Relaxed structures from a DFT study of interstitial H in amorphous In-Si oxide (In:Si = 5:1)

They can include metastable forms and reference structures, such as a clean host or a free molecule. Learned potentials proposed many of the starting structures, and made any amorphous part.

A periodic cell (HIn50O95Si10, charge +1), relaxed in HSE06:
156
Lattice="12.6906 0 0 0 12.6906 0 0 0 12.6906" pbc="T T T"
Si 6.368 10.31 0.114
In 8.094 4.39 0.215
O 7.449 11.522 0.176
In 3.142 11.86 0.158
O 5.74 1.887 0.447
In 10.783 8.209 0.498
O 9.117 9.293 0.506
O 10.029 3.579 0.673
O 11.827 6.452 0.677
O 12.042 9.972 0.688
O 3.181 1.164 0.786
Si 4.433 6.888 0.822
In 1.898 2.932 0.885
In 7.601 7.948 0.897
O 0.642 4.466 1.247
O 10.328 12.261 1.174
In 1.25 6.421 1.341
O 3.982 8.402 1.254
Si 2.656 9.29 1.319
O 5.945 6.693 1.402
In 12.398 12.613 1.466
O 3.371 5.937 1.61
O 6.465 9.632 1.589
O 8.304 1.164 1.781
In 11.369 4.599 1.897
O 2.788 10.779 1.943
O 0.638 1.638 2.009
O 1.457 8.46 2.044
O 7.304 4.392 2.078
Si 9.31 0.019 2.36
In 4.494 1.583 2.379
O 10.676 8.438 2.628
O 2.993 3.331 2.746
O 8.445 7.055 2.695
In 12.439 9.474 2.818
O 5.148 12.326 2.781
In 7.753 2.671 3.087
O 8.525 11.493 3.088
O 12.635 11.457 3.121
In 6.552 10.874 3.28
In 6.758 6.022 3.431
O 10.81 5.964 3.451
Si 9.876 7.301 3.465
O 10.201 0.526 3.615
In 3.281 5.309 3.619
O 12.185 3.622 3.69
O 1.368 6.17 3.714
In 1.411 2.371 3.842
O 5.814 2.401 3.789
In 3.482 11.509 3.84
H 5.521 3.35 3.945
O 4.844 9.839 3.882
O 3.1 1.011 4.157
O 9.28 3.403 4.153
O 5.189 4.877 4.269
In 10.928 2.184 4.526
O 3.667 7.569 4.521
O 6.334 7.805 4.68
O 12.503 8.697 4.819
O 9.505 7.905 4.925
Si 4.908 8.569 4.868
O 1.976 10.446 4.871
In 12.51 5.331 4.976
O 0.095 1.131 5.06
In 0.181 11.676 5.149
In 1.736 7.991 5.165
In 9.1 11.808 5.204
O 7.288 10.802 5.354
O 1.488 3.749 5.605
O 7.554 5.689 5.599
O 10.898 11.003 5.698
O 4.163 11.852 5.853
O 8.574 0.943 5.955
In 4.071 1.256 6.034
In 9.136 4.327 6.033
In 10.898 8.935 6.176
O 7.217 3.136 6.3
O 10.879 5.544 6.251
In 7.792 7.672 6.341
In 5.77 4.76 6.39
O 4.849 9.188 6.4
O 10.852 2.747 6.51
O 0.957 6.495 6.532
Si 7.404 1.621 6.846
In 0.495 2.206 6.847
In 5.879 11.157 6.836
O 6.061 0.709 6.85
O 4.077 5.893 6.862
In 2.688 10.7 6.916
O 4.414 3.119 6.963
O 0.825 11.6 7.131
O 2.38 8.675 7.162
O 2.389 1.375 7.318
In 2.198 4.98 7.287
O 9.31 8.528 7.492
In 4.279 7.693 7.922
O 6.439 7.501 7.976
In 10.19 1.676 8.141
O 0.294 3.981 8.104
O 11.844 9.441 8.093
O 9.143 4.455 8.154
O 9.899 12.299 8.204
In 11.119 5.133 8.281
O 12.254 1.138 8.393
O 8.03 1.748 8.402
In 0.883 7.984 8.439
In 11.868 11.608 8.354
O 3.851 11.559 8.454
Si 4.491 3.352 8.601
O 6.768 10.621 8.689
O 5.889 4.159 8.752
O 3.129 4.151 9.016
In 2.856 0.588 9.117
O 11.994 6.821 9.079
O 2.688 6.824 9.291
In 10.319 8.67 9.39
O 4.46 2.021 9.532
In 7.779 3.652 9.506
In 8.308 12.005 9.505
In 6.85 8.649 9.664
O 4.684 9.005 9.739
In 0.065 2.839 9.859
O 10.664 2.791 9.901
O 1.483 9.294 9.963
O 8.626 7.589 10.123
In 5.075 11.223 10.117
O 9.377 10.358 10.292
O 12.36 11.675 10.44
O 6.56 12.668 10.444
O 1.297 1.214 10.464
O 10.301 5.572 10.623
O 0.607 4.489 10.903
In 2.614 5.233 10.856
O 7.644 5.236 10.913
In 3.069 8.249 10.911
Si 8.903 6.264 10.995
O 3.633 12.659 10.976
In 12.241 6.27 11.206
O 11.493 8.375 11.178
Si 0.298 0.222 11.293
O 9.204 0.29 11.365
O 8.043 2.751 11.513
In 0.329 9.864 11.55
In 4.288 1.916 11.679
In 10.123 2.143 11.797
O 6.75 9.082 11.785
O 4.249 6.712 11.908
O 1.54 6.855 11.922
O 3.124 3.575 12.011
O 11.98 1.198 12.091
In 7.269 0.833 12.245
O 4.939 10.862 12.299
In 9.482 11.055 12.264
O 2.348 9.658 12.438
O 1.028 12.096 12.512
O 8.881 6.521 12.633

A periodic cell (HIn50O95Si10, charge +1), relaxed in r2SCAN:
156
Lattice="12.6906 0 0 0 12.6906 0 0 0 12.6906" pbc="T T T"
Si 6.484 10.366 0.037
O 7.566 11.59 0.012
O 5.841 1.589 0.126
O 8.864 6.468 0.084
In 3.272 11.898 0.207
O 11.745 10.54 0.338
In 8.068 4.266 0.386
O 9.157 9.341 0.478
O 10.059 3.58 0.649
In 10.885 8.359 0.587
H 5.646 0.875 0.762
O 3.252 1.254 0.769
In 1.776 2.901 0.822
O 11.812 6.513 0.777
Si 4.402 6.948 0.866
In 7.639 7.996 0.907
O 10.186 0.064 1.082
O 0.576 4.453 1.307
O 3.835 8.439 1.286
Si 2.503 9.323 1.266
In 1.239 6.402 1.411
In 12.321 12.479 1.383
O 5.918 6.82 1.457
O 6.526 9.735 1.532
O 3.37 5.942 1.639
O 0.526 1.577 1.931
O 1.22 8.537 1.906
O 2.617 10.804 1.907
In 11.287 4.64 1.956
O 8.109 1.42 2.142
O 7.121 4.323 2.188
Si 9.208 0.276 2.395
O 4.95 12.327 2.422
In 4.183 1.641 2.653
O 8.475 7.124 2.711
O 10.743 8.562 2.703
O 2.837 3.338 2.761
O 8.514 11.591 2.965
O 12.581 11.416 3.112
In 6.509 11.058 3.184
In 12.546 9.415 3.276
In 6.746 6.082 3.423
O 10.817 6.052 3.509
Si 9.886 7.392 3.496
In 7.347 2.752 3.608
O 10.229 0.521 3.663
O 12.061 3.656 3.749
In 3.3 5.274 3.651
O 1.39 6.19 3.748
In 1.184 2.402 3.796
O 4.851 9.918 3.806
In 3.378 11.474 3.763
O 2.787 0.897 4.121
O 5.514 1.976 4.17
O 9.163 3.552 4.171
O 5.201 4.942 4.274
O 3.716 7.627 4.447
In 10.723 2.249 4.619
O 6.377 7.908 4.647
Si 4.939 8.648 4.803
O 1.852 10.332 4.786
In 12.483 5.402 5.034
O 9.48 7.99 4.951
O 12.498 8.344 5.023
O 12.624 1.207 5.119
In 0.155 11.816 5.133
In 9.147 11.795 5.116
In 1.84 7.873 5.273
O 7.262 10.909 5.261
O 1.458 3.765 5.588
O 7.529 5.754 5.58
O 10.945 10.884 5.572
O 4.156 11.896 5.712
In 4.205 1.347 5.843
O 8.604 0.968 5.905
In 9.144 4.478 6.067
O 7.192 3.128 6.154
In 5.748 4.8 6.349
In 7.767 7.72 6.349
In 10.884 8.866 6.285
O 4.835 9.242 6.348
O 10.902 5.678 6.352
O 10.756 2.895 6.601
O 1.002 6.454 6.652
Si 7.431 1.647 6.814
O 4.02 5.93 6.808
In 2.721 10.695 6.808
In 5.872 11.202 6.802
O 6.099 0.714 6.895
In 0.564 2.207 6.873
O 4.402 3.175 6.964
O 0.879 11.639 7.084
O 2.485 1.353 7.185
O 2.408 8.685 7.191
In 2.236 4.905 7.325
O 9.268 8.525 7.587
In 4.269 7.705 7.903
O 6.398 7.394 7.953
O 9.952 12.233 7.998
O 0.352 3.97 8.137
O 11.883 9.41 8.129
In 10.2 1.634 8.152
O 9.023 4.752 8.167
O 8.074 1.882 8.34
O 4.015 11.498 8.311
In 11.925 11.575 8.333
O 12.268 1.139 8.403
In 11.089 5.041 8.374
In 0.885 7.904 8.441
Si 4.554 3.37 8.594
O 6.861 10.394 8.559
O 5.93 4.211 8.719
In 3.023 0.55 8.961
O 3.185 4.119 9.083
O 11.933 6.804 9.151
O 2.686 6.797 9.315
In 8.446 11.677 9.306
O 4.594 2.002 9.488
In 7.823 3.745 9.504
In 10.395 8.513 9.454
In 6.87 8.498 9.652
O 4.697 8.956 9.738
O 10.642 2.964 9.783
In 0.092 2.836 9.898
O 1.507 9.291 9.898
In 5.122 11.098 10.056
O 6.681 12.502 10.094
O 8.655 7.53 10.239
O 1.566 1.309 10.345
O 9.677 10.326 10.28
O 12.596 11.795 10.328
O 10.309 5.532 10.769
In 2.637 5.251 10.889
In 3.047 8.248 10.921
O 3.697 12.584 10.896
O 0.633 4.481 10.973
O 7.624 5.197 11.044
O 9.413 0.289 11.091
Si 8.901 6.208 11.148
Si 0.53 0.344 11.183
In 12.246 6.248 11.315
O 11.619 8.361 11.288
In 0.328 9.986 11.425
O 8.098 2.733 11.489
In 4.133 1.903 11.565
In 7.43 0.757 11.739
O 12.186 1.467 11.75
In 10.203 2.187 11.741
O 6.819 9.108 11.729
O 4.271 6.769 11.944
O 1.563 6.847 11.985
O 3.16 3.619 12.078
O 5.023 10.885 12.253
In 9.716 11.135 12.269
O 2.285 9.719 12.38
O 1.161 12.285 12.479

A periodic cell (HIn50O95Si10, charge +1), relaxed in HSE06:
156
Lattice="12.6906 0 0 0 12.6906 0 0 0 12.6906" pbc="T T T"
O 5.936 1.731 0.029
Si 6.474 10.391 0.019
O 7.531 11.626 -0.001
O 8.985 6.709 0.055
In 3.294 11.934 0.217
O 11.745 10.635 0.309
In 8.028 4.061 0.4
In 10.673 8.168 0.505
O 10.057 3.554 0.633
O 9.13 9.432 0.59
H 5.761 1.115 0.753
O 3.357 1.284 0.801
O 11.829 6.468 0.752
In 1.828 2.901 0.869
Si 4.389 6.958 0.853
In 7.597 8.047 0.934
O 10.19 0.122 1.091
O 0.606 4.445 1.299
O 3.832 8.446 1.271
Si 2.507 9.337 1.255
In 1.23 6.408 1.383
O 5.905 6.83 1.446
In 12.332 12.492 1.363
O 6.491 9.772 1.519
O 3.358 5.958 1.632
O 0.593 1.551 1.939
In 11.315 4.609 1.918
O 1.238 8.54 1.91
O 2.655 10.813 1.895
O 8.105 1.483 2.121
O 7.121 4.304 2.19
Si 9.195 0.331 2.381
O 4.957 12.342 2.507
O 10.707 8.465 2.629
In 4.189 1.638 2.719
O 8.441 7.096 2.707
O 2.844 3.337 2.799
O 8.478 11.662 2.948
In 12.444 9.403 3.136
O 12.551 11.399 3.089
In 6.501 11.059 3.188
In 6.723 6.079 3.409
O 10.794 5.992 3.473
Si 9.868 7.33 3.481
In 7.356 2.755 3.632
In 3.279 5.299 3.635
O 10.184 0.57 3.672
O 12.074 3.621 3.723
O 1.373 6.189 3.745
In 1.196 2.372 3.815
O 4.859 9.906 3.823
In 3.397 11.47 3.785
O 2.814 0.906 4.168
O 5.526 2.015 4.206
O 9.154 3.521 4.218
O 5.175 4.975 4.262
O 3.681 7.642 4.478
In 10.747 2.258 4.643
O 6.352 7.879 4.669
Si 4.924 8.64 4.821
O 1.885 10.397 4.811
O 9.492 7.942 4.933
In 12.5 5.35 5.011
O 12.492 8.472 4.965
O 12.637 1.18 5.125
In 0.135 11.769 5.112
In 9.119 11.833 5.079
O 7.259 10.924 5.24
In 1.792 7.922 5.251
O 10.894 10.914 5.546
O 1.439 3.75 5.601
O 7.519 5.729 5.594
O 4.181 11.896 5.744
In 4.238 1.337 5.883
O 8.605 0.942 5.981
In 9.126 4.446 6.098
O 7.197 3.122 6.2
In 10.861 8.914 6.241
In 5.731 4.793 6.321
O 10.916 5.606 6.308
In 7.758 7.687 6.354
O 4.832 9.238 6.36
O 10.735 2.864 6.621
O 0.991 6.471 6.623
O 4.017 5.91 6.824
In 2.709 10.724 6.821
In 5.889 11.183 6.791
O 6.11 0.703 6.933
Si 7.435 1.645 6.866
In 0.595 2.163 6.881
O 4.457 3.173 6.996
O 0.848 11.63 7.063
O 2.519 1.355 7.207
O 2.387 8.707 7.181
In 2.218 4.921 7.32
O 9.27 8.509 7.544
O 6.372 7.397 7.948
In 4.246 7.703 7.889
O 0.361 3.947 8.124
O 11.853 9.407 8.106
O 9.984 12.218 8.073
In 10.2 1.612 8.172
O 9.066 4.753 8.195
In 11.134 5.032 8.32
O 12.278 1.137 8.402
O 8.082 1.906 8.38
In 0.866 7.916 8.42
O 3.965 11.504 8.352
In 11.953 11.572 8.357
O 6.863 10.351 8.524
Si 4.586 3.409 8.619
O 5.957 4.241 8.789
In 3.068 0.592 8.992
O 3.202 4.149 9.071
O 11.92 6.801 9.124
O 2.671 6.808 9.298
In 8.459 11.582 9.293
In 10.37 8.481 9.422
O 4.61 2.046 9.516
In 7.858 3.783 9.534
In 6.839 8.479 9.651
O 4.677 8.953 9.742
O 10.66 2.924 9.802
In 0.089 2.82 9.891
O 1.441 9.243 9.926
O 6.694 12.429 10.04
In 5.098 11.083 10.052
O 8.614 7.457 10.165
O 1.57 1.309 10.328
O 9.642 10.253 10.314
O 12.652 11.774 10.334
O 10.318 5.539 10.797
O 0.629 4.492 10.911
In 2.619 5.249 10.869
In 3.017 8.244 10.912
O 3.748 12.644 10.926
O 9.423 0.243 11.1
Si 0.563 0.333 11.182
O 7.687 5.168 11.218
Si 8.928 6.229 11.185
In 12.253 6.242 11.284
O 11.566 8.34 11.299
O 8.142 2.685 11.432
In 0.283 9.952 11.455
In 7.428 0.728 11.637
In 4.16 1.952 11.581
O 12.201 1.437 11.747
In 10.226 2.13 11.736
O 6.828 9.13 11.721
O 4.253 6.777 11.935
O 1.556 6.83 11.966
O 3.128 3.624 12.072
O 5.003 10.877 12.235
In 9.723 11.137 12.294
O 2.257 9.709 12.375
O 1.219 12.329 12.488

A periodic cell (HIn50O95Si10, charge +1), relaxed in r2SCAN:
156
Lattice="12.6906 0 0 0 12.6906 0 0 0 12.6906" pbc="T T T"
O 9.011 6.722 0.061
Si 6.438 10.346 0.055
O 7.501 11.578 0.119
In 3.253 11.913 0.115
O 6.056 2.198 0.177
In 7.726 3.822 0.366
O 11.798 10.459 0.443
In 10.669 8.169 0.491
O 9.912 3.513 0.641
O 3.381 1.233 0.703
O 9.106 9.42 0.654
In 1.83 2.866 0.782
O 11.801 6.44 0.755
Si 4.378 6.93 0.848
In 7.59 7.983 0.933
Si 2.519 9.319 1.246
O 10.253 12.662 1.178
O 0.562 4.385 1.265
O 3.85 8.436 1.251
In 1.196 6.361 1.387
O 5.89 6.768 1.444
In 12.384 12.426 1.387
O 6.443 9.67 1.533
O 3.332 5.941 1.622
O 0.63 1.504 1.889
In 11.235 4.556 1.885
O 1.271 8.508 1.922
O 2.634 10.817 1.855
O 8.167 1.375 2.139
O 7.106 4.269 2.263
Si 9.249 0.222 2.45
In 4.402 1.64 2.51
O 5.056 12.298 2.5
O 10.689 8.419 2.628
O 2.917 3.295 2.683
O 8.413 7.082 2.743
In 12.405 9.414 3.011
O 8.54 11.553 3.042
O 12.647 11.395 3.148
In 6.564 10.954 3.179
In 6.691 6.051 3.424
O 10.78 5.952 3.49
Si 9.856 7.294 3.488
In 3.253 5.209 3.613
O 10.229 0.487 3.741
In 1.27 2.33 3.745
In 7.437 2.712 3.651
O 12.115 3.579 3.685
O 1.35 6.154 3.721
In 3.414 11.534 3.679
O 4.845 9.921 3.799
O 2.922 0.953 4.078
O 5.589 1.972 4.162
O 9.232 3.519 4.188
O 5.139 4.972 4.312
O 3.66 7.679 4.481
In 10.801 2.221 4.623
O 6.309 7.919 4.711
Si 4.881 8.693 4.84
O 9.521 7.944 4.941
O 12.568 8.654 4.942
O 2.071 10.59 4.947
H 5.397 12.457 4.854
In 12.484 5.278 4.996
O 0.014 1.145 5.093
In 1.767 7.837 5.229
In 0.208 11.724 5.184
In 9.148 11.814 5.208
O 7.3 10.858 5.34
O 4.67 12.122 5.409
O 1.535 3.722 5.533
O 7.538 5.775 5.561
O 10.948 10.954 5.723
In 4.216 1.535 5.803
O 8.576 0.995 5.934
In 9.146 4.479 6.058
O 7.192 3.171 6.175
O 10.925 5.643 6.323
In 7.763 7.752 6.324
In 10.898 8.879 6.255
In 5.763 4.882 6.368
O 4.75 9.364 6.37
O 10.793 2.9 6.587
O 0.945 6.422 6.591
In 0.625 2.143 6.842
O 4.013 5.969 6.825
Si 7.43 1.698 6.865
In 5.967 11.22 6.914
O 6.098 0.787 6.999
O 4.408 3.267 6.987
In 2.688 10.617 6.957
O 2.556 1.281 7.13
O 2.345 8.614 7.184
O 0.866 11.583 7.178
In 2.24 4.914 7.29
O 9.25 8.557 7.551
O 6.369 7.47 7.927
In 4.238 7.727 7.917
In 10.211 1.634 8.116
O 0.419 3.917 8.075
O 11.842 9.353 8.138
O 9.889 12.241 8.1
O 9.025 4.783 8.158
O 4.091 11.566 8.188
O 12.262 1.099 8.339
In 11.111 4.968 8.342
In 11.859 11.537 8.332
O 8.109 1.946 8.358
In 0.837 7.869 8.458
Si 4.583 3.464 8.618
O 5.95 4.322 8.729
O 6.867 10.454 8.693
In 3.137 0.641 8.967
O 3.19 4.168 9.078
O 11.903 6.739 9.143
O 2.66 6.815 9.314
In 10.319 8.48 9.44
O 4.654 2.096 9.498
In 7.838 3.803 9.519
In 8.45 11.769 9.51
O 10.72 2.986 9.71
In 6.862 8.497 9.674
O 4.662 8.996 9.728
In 0.151 2.802 9.851
O 1.459 9.295 9.889
In 5.149 11.13 10.061
O 1.53 1.202 10.241
O 8.599 7.396 10.17
O 6.662 12.576 10.255
O 9.608 10.267 10.367
O 12.465 11.742 10.361
O 10.276 5.46 10.819
O 0.636 4.466 10.915
In 2.625 5.26 10.887
In 3.017 8.258 10.914
O 3.799 12.656 10.861
Si 0.486 0.3 11.128
Si 8.894 6.171 11.226
O 9.372 0.252 11.26
O 8.181 2.65 11.293
O 7.613 5.154 11.26
In 12.22 6.197 11.289
O 11.55 8.317 11.268
In 0.267 9.926 11.447
In 4.393 2.005 11.63
O 12.193 1.469 11.697
In 10.224 2.219 11.673
O 6.825 9.105 11.738
O 4.243 6.755 11.923
In 7.356 0.789 11.985
O 3.14 3.591 12.014
O 1.526 6.842 11.968
O 4.976 10.831 12.237
O 2.261 9.703 12.363
In 9.717 11.111 12.367
O 1.162 12.272 12.421

A periodic cell (HIn50O95Si10, charge +1), relaxed in HSE06:
156
Lattice="12.6906 0 0 0 12.6906 0 0 0 12.6906" pbc="T T T"
Si 6.443 10.376 0.046
O 6.104 2.221 0.089
O 8.982 6.751 0.056
O 7.5 11.607 0.094
In 3.259 11.938 0.112
In 7.742 3.819 0.339
O 11.791 10.505 0.392
In 10.654 8.157 0.482
O 9.927 3.512 0.626
O 3.428 1.247 0.729
O 11.804 6.443 0.74
O 9.118 9.43 0.653
In 1.838 2.865 0.812
Si 4.374 6.953 0.848
In 7.585 8.017 0.941
Si 2.509 9.335 1.237
O 10.264 12.662 1.197
O 0.569 4.393 1.255
O 3.838 8.45 1.254
In 1.193 6.369 1.359
In 12.39 12.412 1.39
O 5.883 6.801 1.451
O 6.453 9.708 1.526
O 3.325 5.96 1.614
O 2.652 10.829 1.846
O 0.657 1.482 1.896
In 11.245 4.556 1.86
O 1.263 8.519 1.911
O 8.175 1.382 2.145
O 7.127 4.282 2.236
Si 9.252 0.229 2.454
In 4.362 1.623 2.573
O 10.704 8.403 2.621
O 5.06 12.309 2.581
O 2.898 3.293 2.705
O 8.406 7.102 2.747
In 12.413 9.379 3.048
O 8.53 11.569 3.043
O 12.635 11.359 3.139
In 6.564 10.958 3.191
In 6.697 6.056 3.41
O 10.77 5.934 3.452
Si 9.86 7.281 3.481
In 7.43 2.718 3.61
In 3.254 5.211 3.579
O 12.109 3.56 3.665
O 1.36 6.14 3.731
In 3.413 11.514 3.696
O 10.217 0.5 3.753
In 1.262 2.311 3.758
O 4.858 9.918 3.823
O 2.923 0.952 4.105
O 5.577 2.032 4.169
O 9.205 3.493 4.217
O 5.13 5.012 4.29
O 3.65 7.699 4.509
In 10.797 2.228 4.624
O 6.305 7.912 4.746
O 9.542 7.912 4.942
Si 4.882 8.694 4.866
H 5.381 12.404 4.868
In 12.502 5.24 4.98
O 12.584 8.645 4.969
O 2.06 10.629 4.961
O 0.012 1.134 5.096
In 0.179 11.718 5.173
In 9.13 11.825 5.191
In 1.768 7.802 5.26
O 7.278 10.899 5.334
O 4.654 12.117 5.44
O 1.508 3.697 5.538
O 7.529 5.756 5.57
O 10.916 10.94 5.679
In 4.238 1.521 5.827
O 8.565 0.972 5.963
In 9.132 4.453 6.068
O 7.183 3.165 6.2
In 10.885 8.896 6.25
In 5.746 4.863 6.336
O 10.943 5.574 6.284
In 7.762 7.712 6.343
O 4.743 9.364 6.391
O 10.778 2.865 6.586
O 0.956 6.395 6.605
In 0.636 2.105 6.848
O 4.015 5.954 6.836
Si 7.429 1.693 6.879
In 5.959 11.207 6.922
O 6.094 0.784 7.013
O 4.404 3.266 6.995
In 2.66 10.622 6.965
O 2.572 1.279 7.147
O 2.335 8.618 7.195
O 0.831 11.566 7.159
In 2.247 4.884 7.274
O 9.254 8.525 7.537
O 6.356 7.483 7.942
In 4.23 7.717 7.922
In 10.214 1.628 8.128
O 0.432 3.886 8.064
O 11.823 9.352 8.136
O 9.913 12.24 8.133
O 9.065 4.775 8.157
O 4.062 11.56 8.207
O 12.264 1.094 8.342
In 11.149 4.956 8.295
O 8.119 1.953 8.363
In 11.87 11.538 8.357
In 0.833 7.86 8.465
Si 4.593 3.482 8.623
O 5.965 4.321 8.729
O 6.865 10.442 8.684
In 3.162 0.66 8.982
O 3.204 4.195 9.074
O 11.896 6.729 9.124
O 2.668 6.827 9.324
In 10.309 8.473 9.434
O 4.647 2.124 9.514
In 7.855 3.818 9.506
In 8.463 11.732 9.504
O 10.742 2.984 9.705
In 6.836 8.499 9.683
O 4.652 9.007 9.739
In 0.156 2.797 9.847
O 1.437 9.265 9.901
In 5.146 11.134 10.061
O 1.539 1.206 10.231
O 8.58 7.41 10.169
O 6.684 12.545 10.223
O 9.624 10.261 10.37
O 12.511 11.739 10.36
O 10.265 5.487 10.838
O 0.623 4.485 10.87
In 2.604 5.257 10.879
In 3.01 8.258 10.914
O 3.824 12.688 10.873
Si 0.505 0.307 11.127
Si 8.882 6.189 11.227
O 9.382 0.251 11.261
O 8.221 2.664 11.262
O 7.618 5.156 11.257
In 12.207 6.197 11.274
O 11.539 8.309 11.267
In 0.252 9.916 11.439
In 4.396 2.037 11.646
O 12.2 1.469 11.676
In 10.239 2.221 11.659
O 6.822 9.131 11.736
In 7.372 0.801 11.913
O 4.236 6.775 11.93
O 3.101 3.583 12.011
O 1.519 6.829 11.956
O 4.978 10.856 12.237
O 2.245 9.704 12.358
In 9.721 11.121 12.371
O 1.184 12.308 12.43

A periodic cell (HIn50O95Si10, charge -1), relaxed in r2SCAN:
156
Lattice="12.6906 0 0 0 12.6906 0 0 0 12.6906" pbc="T T T"
O 9.1 6.758 0.028
O 7.417 11.487 0.029
Si 6.371 10.249 0.062
O 6.022 2.272 0.173
In 3.311 11.958 0.223
In 7.766 3.724 0.431
In 10.742 8.242 0.516
O 9.967 3.578 0.609
O 9.127 9.428 0.638
O 12.103 10.09 0.727
O 3.345 1.294 0.772
In 1.812 2.902 0.805
O 11.848 6.505 0.751
Si 4.427 6.887 0.838
In 7.632 7.953 0.925
O 10.416 12.367 1.003
O 0.556 4.434 1.235
O 8.39 1.279 1.303
O 3.973 8.41 1.259
Si 2.635 9.292 1.29
In 1.235 6.387 1.392
O 5.95 6.685 1.4
In 12.456 12.416 1.433
O 3.367 5.929 1.629
O 6.457 9.649 1.567
O 0.589 1.552 1.897
In 11.255 4.6 1.882
O 2.713 10.794 1.9
O 1.451 8.46 2.039
Si 9.3 0.21 2.096
O 7.125 4.154 2.343
O 4.987 12.358 2.501
In 4.292 1.69 2.615
O 2.821 3.352 2.733
O 8.441 7.026 2.717
O 10.661 8.445 2.658
O 8.537 11.619 2.792
In 12.45 9.43 2.881
In 6.537 11.077 3.133
O 12.646 11.42 3.178
O 10.165 0.668 3.42
In 6.731 5.997 3.408
O 10.804 5.966 3.499
Si 9.864 7.297 3.491
O 12.117 3.624 3.692
In 3.23 5.264 3.657
O 1.344 6.2 3.723
H 7.477 0.88 3.8
In 1.227 2.348 3.772
In 7.341 2.62 3.791
O 4.884 9.941 3.825
In 3.424 11.513 3.788
O 2.81 0.893 4.08
O 9.2 3.521 4.208
O 5.277 2.292 4.285
O 5.124 5.07 4.313
O 3.674 7.682 4.485
In 10.786 2.245 4.579
O 6.355 7.88 4.646
Si 4.935 8.66 4.808
O 9.487 7.908 4.947
O 12.484 8.659 4.867
O 1.98 10.399 4.873
In 9.128 11.949 4.91
In 12.51 5.353 5.012
O 12.648 1.152 5.094
In 1.768 8.043 5.198
O 7.324 10.941 5.164
In 0.183 11.707 5.18
O 1.498 3.804 5.572
O 7.53 5.718 5.598
O 10.858 11.035 5.587
O 4.215 11.953 5.756
In 4.18 1.394 5.853
O 8.819 0.951 6.113
In 9.191 4.477 6.064
O 7.263 3.087 6.166
In 10.85 8.993 6.188
In 5.744 4.781 6.324
In 7.757 7.707 6.324
O 10.948 5.646 6.359
O 4.877 9.285 6.351
O 10.896 2.887 6.574
O 0.996 6.544 6.577
In 5.952 11.228 6.725
In 0.568 2.228 6.838
O 6.197 0.701 6.861
Si 7.521 1.628 6.866
O 4.082 5.962 6.888
In 2.782 10.741 6.866
O 4.466 3.197 7.014
O 0.885 11.592 7.128
O 2.493 1.395 7.21
O 2.43 8.721 7.197
In 2.237 5.008 7.328
O 9.258 8.572 7.516
In 4.327 7.771 7.923
O 6.463 7.554 7.985
In 10.243 1.619 8.089
O 0.405 3.984 8.129
O 11.84 9.421 8.097
O 9.062 4.688 8.169
O 10.005 12.234 8.242
O 12.317 1.122 8.377
O 8.101 1.863 8.402
In 11.124 5.017 8.399
In 0.882 7.964 8.424
O 3.939 11.584 8.4
In 11.966 11.581 8.394
Si 4.589 3.451 8.632
O 6.801 10.604 8.569
O 5.972 4.282 8.772
In 3.062 0.666 9.036
O 3.203 4.191 9.075
O 11.951 6.813 9.133
O 2.677 6.846 9.301
In 10.327 8.501 9.386
In 8.344 11.921 9.405
O 4.614 2.092 9.523
In 7.848 3.764 9.559
O 10.713 2.923 9.748
In 7.06 8.684 9.653
O 4.739 9.019 9.736
In 0.137 2.809 9.886
O 1.484 9.319 9.929
O 8.649 7.339 10.12
In 5.119 11.183 10.072
O 9.133 10.116 10.245
O 1.48 1.182 10.33
O 6.603 12.636 10.32
O 12.415 11.697 10.478
O 10.346 5.465 10.772
O 0.632 4.499 10.914
In 2.627 5.287 10.878
In 3.098 8.288 10.895
O 3.788 0.036 10.989
O 9.344 0.194 11.182
Si 0.451 0.274 11.216
Si 8.954 6.159 11.216
O 11.495 8.426 11.218
O 8.185 2.606 11.302
O 7.7 5.117 11.303
In 12.246 6.264 11.28
In 0.362 9.869 11.557
In 4.378 2.037 11.663
In 10.196 2.151 11.708
O 12.169 1.441 11.788
O 6.772 8.984 11.789
O 4.238 6.715 11.918
O 3.102 3.612 12.014
O 1.532 6.888 11.958
In 7.339 0.79 12.095
O 4.922 10.752 12.243
In 9.492 11.037 12.182
O 2.35 9.654 12.41
O 1.16 12.214 12.481
